Relaxed structures: P-3m1 HfTe2(0001) on Cmcm ZrSi2(001)

8 cells of HfTe2(0001) on 4 of ZrSi2(001), with [11-20] along [1-10]; the film is strained by +4.2% and −3.9% in the plane and +0.1% along its normal. The learned potential PET-MAD placed the film on the substrate, for up to three pairs of terminations. DFT then relaxed up to 6 Å on each side of the interface, with the rest of the substrate held and the rest of the film rigid, and the same atoms of each slab alone.

The interface (16 Hf, 56 Si, 32 Te and 28 Zr atoms), relaxed in r2SCAN+rVV10:
132
Lattice="-1.841 7.4057 0 -14.7281 0 0 0 0 38.4" pbc="T T F"
Si -14.724 6.881 7.095
Si -11.042 6.881 7.095
Si -7.36 6.881 7.095
Si -3.678 6.881 7.095
Zr -14.727 1.543 7.337
Zr -11.045 1.543 7.337
Zr -7.363 1.543 7.337
Zr -3.681 1.543 7.337
Si -12.884 3.62 7.405
Si -9.202 3.62 7.405
Si -5.519 3.62 7.405
Si -1.838 3.62 7.405
Zr -12.886 5.863 9.016
Zr -9.204 5.863 9.016
Zr -5.522 5.863 9.016
Zr -1.84 5.863 9.016
Si -12.886 0.728 9.091
Si -9.204 0.728 9.091
Si -5.522 0.728 9.091
Si -1.84 0.728 9.091
Si -14.726 3.703 9.05
Si -11.044 3.703 9.05
Si -7.362 3.703 9.05
Si -3.68 3.703 9.05
Zr -14.728 1.568 10.932
Zr -11.046 1.568 10.932
Zr -7.364 1.568 10.932
Zr -3.682 1.568 10.932
Si -12.884 3.712 10.949
Si -9.202 3.712 10.949
Si -5.52 3.712 10.949
Si -1.838 3.712 10.949
Si -14.728 6.602 10.908
Si -11.046 6.602 10.908
Si -7.364 6.602 10.908
Si -3.682 6.602 10.908
Si -12.887 0.77 12.744
Si -9.205 0.77 12.744
Si -5.523 0.77 12.744
Si -1.841 0.77 12.744
Si -14.728 3.704 12.744
Si -11.046 3.704 12.744
Si -7.364 3.704 12.744
Si -3.682 3.704 12.744
Zr -12.887 5.84 12.744
Zr -9.205 5.84 12.744
Zr -5.523 5.84 12.744
Zr -1.841 5.84 12.744
Zr -7.356 1.55 14.573
Zr -14.728 1.556 14.565
Zr -11.041 1.555 14.561
Zr -3.678 1.552 14.578
Si -12.888 3.705 14.58
Si -9.204 3.705 14.585
Si -5.522 3.702 14.59
Si -1.843 3.702 14.583
Si -14.73 6.661 14.595
Si -11.046 6.652 14.599
Si -7.36 6.658 14.607
Si -3.683 6.665 14.603
Si -12.901 0.801 16.413
Si -9.209 0.776 16.422
Si -5.506 0.78 16.446
Si -1.844 0.8 16.441
Si -14.727 3.699 16.46
Si -11.06 3.699 16.456
Si -7.388 3.689 16.474
Si -3.694 3.685 16.496
Zr -12.898 5.893 16.465
Zr -9.213 5.881 16.479
Zr -5.517 5.872 16.482
Zr -1.836 5.883 16.457
Si -9.227 3.644 18.131
Si -5.564 3.617 18.117
Si -1.842 3.648 18.102
Si -12.878 3.671 18.116
Zr -11.049 1.538 18.225
Zr -7.36 1.491 18.243
Zr -3.674 1.51 18.307
Zr -14.725 1.571 18.255
Si -7.352 6.795 18.348
Si -3.636 6.819 18.335
Si -11.077 6.819 18.362
Si -14.743 6.852 18.352
Te -4.038 3.59 21.119
Te -8.001 4.533 21.119
Te -7.06 0.868 21.19
Te -10.946 1.727 21.201
Te -14.832 2.624 21.17
Te -11.879 5.422 21.157
Te -15.771 6.341 21.207
Te -4.993 7.35 21.178
Hf -1.814 4.184 22.916
Hf -5.763 5.15 22.855
Hf -9.641 6.061 22.901
Hf -13.511 6.936 22.946
Hf -0.844 0.472 22.961
Hf -4.78 1.489 22.966
Hf -8.694 2.421 22.973
Hf -12.599 3.287 22.966
Te -3.501 5.724 24.616
Te -7.38 6.704 24.627
Te -9.421 0.221 24.66
Te -13.319 1.106 24.675
Te -2.506 2.043 24.672
Te -6.439 3.024 24.665
Te -10.364 3.925 24.682
Te -14.292 4.788 24.664
Te -7.184 0.823 27.909
Te -11.096 1.749 27.909
Te -15.008 2.675 27.909
Te -4.192 3.6 27.909
Te -8.104 4.526 27.909
Te -12.016 5.452 27.909
Te -15.928 6.378 27.909
Te -5.112 7.303 27.909
Hf -1.016 0.504 29.649
Hf -4.928 1.43 29.649
Hf -8.84 2.355 29.649
Hf -12.753 3.281 29.649
Hf -1.937 4.207 29.649
Hf -5.849 5.132 29.649
Hf -9.761 6.058 29.649
Hf -13.673 6.984 29.649
Te -9.581 0.203 31.395
Te -13.493 1.129 31.395
Te -2.677 2.055 31.395
Te -6.589 2.98 31.395
Te -10.502 3.906 31.395
Te -14.414 4.832 31.395
Te -3.598 5.757 31.395
Te -7.51 6.683 31.395

The strained slab of P-3m1 HfTe2(0001) alone (16 Hf and 32 Te atoms), relaxed in r2SCAN+rVV10:
48
Lattice="-1.841 7.4057 0 -14.7281 0 0 0 0 24" pbc="T T F"
Te -7.046 0.811 6.859
Te -10.957 1.736 6.859
Te -14.87 2.661 6.859
Te -4.054 3.587 6.859
Te -7.965 4.513 6.858
Te -11.878 5.439 6.859
Te -15.789 6.364 6.86
Te -4.974 7.29 6.859
Hf -0.879 0.5 8.607
Hf -4.791 1.427 8.607
Hf -8.703 2.354 8.606
Hf -12.616 3.278 8.607
Hf -1.8 4.203 8.607
Hf -5.712 5.13 8.608
Hf -9.624 6.056 8.607
Hf -13.535 6.982 8.608
Te -9.441 0.194 10.352
Te -13.353 1.12 10.353
Te -2.537 2.045 10.352
Te -6.449 2.971 10.353
Te -10.362 3.897 10.353
Te -14.273 4.822 10.353
Te -3.458 5.748 10.353
Te -7.37 6.674 10.353
Te -7.19 0.819 13.655
Te -11.102 1.744 13.655
Te -15.014 2.67 13.655
Te -4.199 3.596 13.655
Te -8.111 4.521 13.655
Te -12.023 5.447 13.655
Te -15.935 6.373 13.655
Te -5.119 7.299 13.655
Hf -1.023 0.499 15.396
Hf -4.935 1.425 15.396
Hf -8.847 2.351 15.396
Hf -12.759 3.276 15.396
Hf -1.943 4.202 15.396
Hf -5.856 5.128 15.396
Hf -9.768 6.053 15.396
Hf -13.68 6.979 15.396
Te -9.588 0.198 17.142
Te -13.5 1.124 17.142
Te -2.684 2.05 17.142
Te -6.596 2.975 17.142
Te -10.508 3.901 17.142
Te -14.42 4.827 17.142
Te -3.604 5.753 17.142
Te -7.517 6.678 17.142
